Relaxed structures: Pm-3m HfIr3(111) on R-3m KLaTe2(01-12)

3 cells of HfIr3(111) on 2 of KLaTe2(01-12), with [11-2] along [2-1-10]; the film is strained by +2.4% and −2.4% in the plane and +0.2% along its normal. The learned potential PET-MAD placed the film on the substrate, for up to three pairs of terminations. DFT then relaxed up to 6 Å on each side of the interface, with the rest of the substrate held and the rest of the film rigid, and the same atoms of each slab alone.

The interface (18 Hf, 54 Ir, 10 K, 10 La and 20 Te atoms), relaxed in r2SCAN+rVV10:
112
Lattice="-9.3835 0 0 -4.6917 -8.5285 0 0 0 44.8" pbc="T T F"
Te -9.386 -8.244 6.673
Te -4.694 -8.244 6.673
K -9.384 -5.235 8.405
K -4.692 -5.235 8.405
La -7.04 -0.627 8.436
La -2.349 -0.627 8.436
Te -9.386 -2.154 10.237
Te -4.694 -2.154 10.237
Te -11.733 -6.773 10.501
Te -7.041 -6.773 10.501
La -9.383 -8.136 12.275
La -4.692 -8.136 12.275
K -7.038 -3.872 12.275
K -2.346 -3.872 12.275
Te -7.038 -0.865 14.124
Te -2.346 -0.865 14.124
Te -9.383 -5.588 14.278
Te -4.692 -5.588 14.278
La -11.729 -6.845 16.128
La -7.038 -6.845 16.128
K -9.383 -2.581 16.128
K -4.692 -2.581 16.128
Te -9.383 -8.103 17.977
Te -4.692 -8.103 17.977
Te -11.729 -4.297 18.131
Te -7.038 -4.297 18.131
La -9.383 -5.555 19.98
La -4.692 -5.555 19.98
K -7.038 -1.29 19.98
K -2.346 -1.29 19.98
Te -7.033 -6.901 21.611
Te -11.727 -6.864 21.658
Te -9.425 -3.22 22.298
Te -4.816 -3.192 22.413
K -2.292 -0.951 23.743
K -7.185 -0.965 23.814
La -11.825 -4.65 24.061
La -7.19 -4.896 24.166
Te -9.361 -7.293 24.677
Te -4.571 -6.94 24.671
Ir -12.369 -7.075 26.845
Ir -7.678 -7.054 26.811
Ir -5.365 -5.58 26.84
Ir -2.998 -4.237 26.868
Ir -7.707 -4.114 26.862
Ir -10.02 -2.796 26.89
Hf -5.327 -2.802 26.903
Ir -7.705 -1.436 26.947
Ir -3.016 -1.38 26.926
Ir -5.378 -0.024 26.908
Hf -0.661 -0.007 26.948
Hf -10.017 -5.616 26.967
Ir -13.131 -8.472 29.126
Hf -8.441 -8.463 29.106
Ir -10.791 -7.058 29.12
Ir -6.095 -7.056 29.099
Ir -8.422 -5.649 29.126
Hf -3.75 -5.647 29.101
Ir -10.781 -4.217 29.13
Ir -6.078 -4.211 29.113
Ir -3.752 -2.789 29.132
Ir -6.083 -1.392 29.138
Ir -1.401 -1.374 29.137
Hf -8.442 -2.794 29.164
Hf -11.533 -8.48 31.405
Ir -6.847 -8.476 31.38
Ir -9.188 -7.059 31.39
Ir -4.495 -7.048 31.385
Ir -11.539 -5.635 31.383
Hf -6.839 -5.635 31.399
Ir -9.191 -4.222 31.393
Ir -4.498 -4.207 31.385
Ir -6.847 -2.795 31.407
Hf -2.151 -2.794 31.408
Ir -9.192 -1.363 31.396
Ir -4.497 -1.37 31.388
Ir -9.938 -8.476 33.666
Hf -5.247 -8.475 33.666
Ir -12.284 -7.053 33.666
Ir -7.593 -7.053 33.667
Hf -9.938 -5.632 33.666
Ir -5.246 -5.633 33.666
Ir -7.593 -4.21 33.666
Ir -2.901 -4.21 33.667
Ir -9.938 -2.79 33.666
Hf -5.247 -2.789 33.666
Ir -7.593 -1.368 33.667
Ir -2.901 -1.367 33.666
Ir -13.034 -8.475 35.936
Hf -8.348 -8.472 35.945
Ir -10.695 -7.057 35.936
Ir -6.001 -7.052 35.934
Ir -8.342 -5.632 35.936
Hf -3.657 -5.629 35.945
Ir -10.693 -4.209 35.934
Ir -6.003 -4.214 35.936
Hf -8.348 -2.787 35.945
Ir -3.65 -2.789 35.936
Ir -6.001 -1.366 35.934
Ir -1.311 -1.371 35.936
Hf -11.425 -8.482 38.13
Hf -6.733 -5.639 38.13
Hf -2.041 -2.796 38.13
Ir -6.742 -8.482 38.155
Ir -9.078 -7.057 38.15
Ir -4.379 -7.052 38.151
Ir -11.433 -5.639 38.155
Ir -9.071 -4.209 38.151
Ir -4.386 -4.215 38.15
Ir -6.742 -2.796 38.155
Ir -9.078 -1.372 38.15
Ir -4.379 -1.366 38.151

The slab of R-3m KLaTe2(01-12) alone (10 K, 10 La and 20 Te atoms), relaxed in r2SCAN+rVV10:
40
Lattice="-9.3835 0 0 -4.6917 -8.5285 0 0 0 32" pbc="T T F"
Te -9.386 -8.244 6.54
Te -4.694 -8.244 6.54
K -9.384 -5.235 8.273
K -4.692 -5.235 8.273
La -7.04 -0.627 8.303
La -2.349 -0.627 8.303
Te -9.386 -2.154 10.104
Te -4.694 -2.154 10.104
Te -11.733 -6.773 10.368
Te -7.041 -6.773 10.368
La -9.383 -8.136 12.142
La -4.692 -8.136 12.142
K -7.038 -3.872 12.142
K -2.346 -3.872 12.142
Te -7.038 -0.865 13.992
Te -2.346 -0.865 13.992
Te -9.383 -5.588 14.145
Te -4.692 -5.588 14.145
La -11.729 -6.845 15.995
La -7.038 -6.845 15.995
K -9.383 -2.581 15.995
K -4.692 -2.581 15.995
Te -9.383 -8.103 17.844
Te -4.692 -8.103 17.844
Te -11.729 -4.297 17.998
Te -7.038 -4.297 17.998
La -9.383 -5.555 19.848
La -4.692 -5.555 19.848
K -7.038 -1.29 19.848
K -2.346 -1.29 19.848
Te -11.73 -6.914 21.627
Te -7.038 -6.913 21.627
Te -9.383 -3.006 21.901
Te -4.692 -3.01 21.89
K -9.37 -8.461 23.703
K -4.682 -8.449 23.723
La -11.73 -4.534 23.689
La -7.038 -4.531 23.689
Te -9.384 -5.457 25.447
Te -4.698 -5.432 25.459

The strained slab of Pm-3m HfIr3(111) alone (18 Hf and 54 Ir atoms), relaxed in r2SCAN+rVV10:
72
Lattice="-9.3835 0 0 -4.6917 -8.5285 0 0 0 25.6" pbc="T T F"
Ir -10.066 -8.486 7.208
Hf -5.357 -8.488 7.152
Ir -7.719 -7.085 7.19
Ir -12.416 -7.031 7.195
Hf -10.049 -5.645 7.152
Ir -5.375 -5.643 7.208
Ir -7.725 -4.188 7.195
Ir -3.027 -4.242 7.19
Ir -10.066 -2.8 7.208
Hf -5.357 -2.802 7.152
Ir -7.719 -1.399 7.19
Ir -3.033 -1.345 7.195
Ir -13.156 -8.483 9.377
Hf -8.456 -8.479 9.413
Ir -6.1 -7.081 9.387
Ir -10.789 -7.038 9.387
Ir -8.464 -5.64 9.377
Hf -3.764 -5.637 9.413
Ir -10.792 -4.238 9.387
Ir -6.098 -4.195 9.387
Hf -8.456 -2.794 9.413
Ir -3.773 -2.797 9.377
Ir -6.1 -1.395 9.387
Ir -1.406 -1.352 9.387
Hf -11.548 -8.476 11.667
Ir -6.854 -8.474 11.66
Ir -4.512 -7.059 11.662
Ir -9.205 -7.048 11.666
Ir -11.546 -5.631 11.66
Hf -6.856 -5.634 11.667
Ir -9.204 -4.216 11.662
Ir -4.513 -4.206 11.666
Ir -6.854 -2.789 11.66
Hf -2.164 -2.791 11.667
Ir -9.205 -1.363 11.666
Ir -4.512 -1.373 11.662
Ir -9.953 -8.475 13.936
Hf -5.262 -8.474 13.936
Ir -12.299 -7.052 13.936
Ir -7.608 -7.052 13.937
Hf -9.954 -5.631 13.936
Ir -5.261 -5.632 13.936
Ir -7.608 -4.209 13.936
Ir -2.916 -4.21 13.937
Ir -9.953 -2.789 13.936
Hf -5.262 -2.788 13.936
Ir -7.608 -1.367 13.937
Ir -2.916 -1.366 13.936
Ir -13.049 -8.474 16.206
Hf -8.363 -8.471 16.215
Ir -10.71 -7.056 16.206
Ir -6.016 -7.051 16.204
Ir -8.357 -5.631 16.206
Hf -3.672 -5.628 16.215
Ir -10.707 -4.208 16.204
Ir -6.018 -4.213 16.206
Hf -8.363 -2.786 16.215
Ir -3.665 -2.788 16.206
Ir -6.016 -1.365 16.204
Ir -1.326 -1.37 16.206
Hf -11.44 -8.481 18.4
Ir -6.757 -8.48 18.425
Ir -9.093 -7.056 18.42
Ir -4.394 -7.051 18.421
Ir -11.448 -5.638 18.425
Hf -6.748 -5.638 18.4
Ir -9.086 -4.208 18.421
Ir -4.401 -4.213 18.42
Ir -6.757 -2.795 18.425
Hf -2.056 -2.795 18.4
Ir -9.093 -1.371 18.42
Ir -4.394 -1.365 18.421
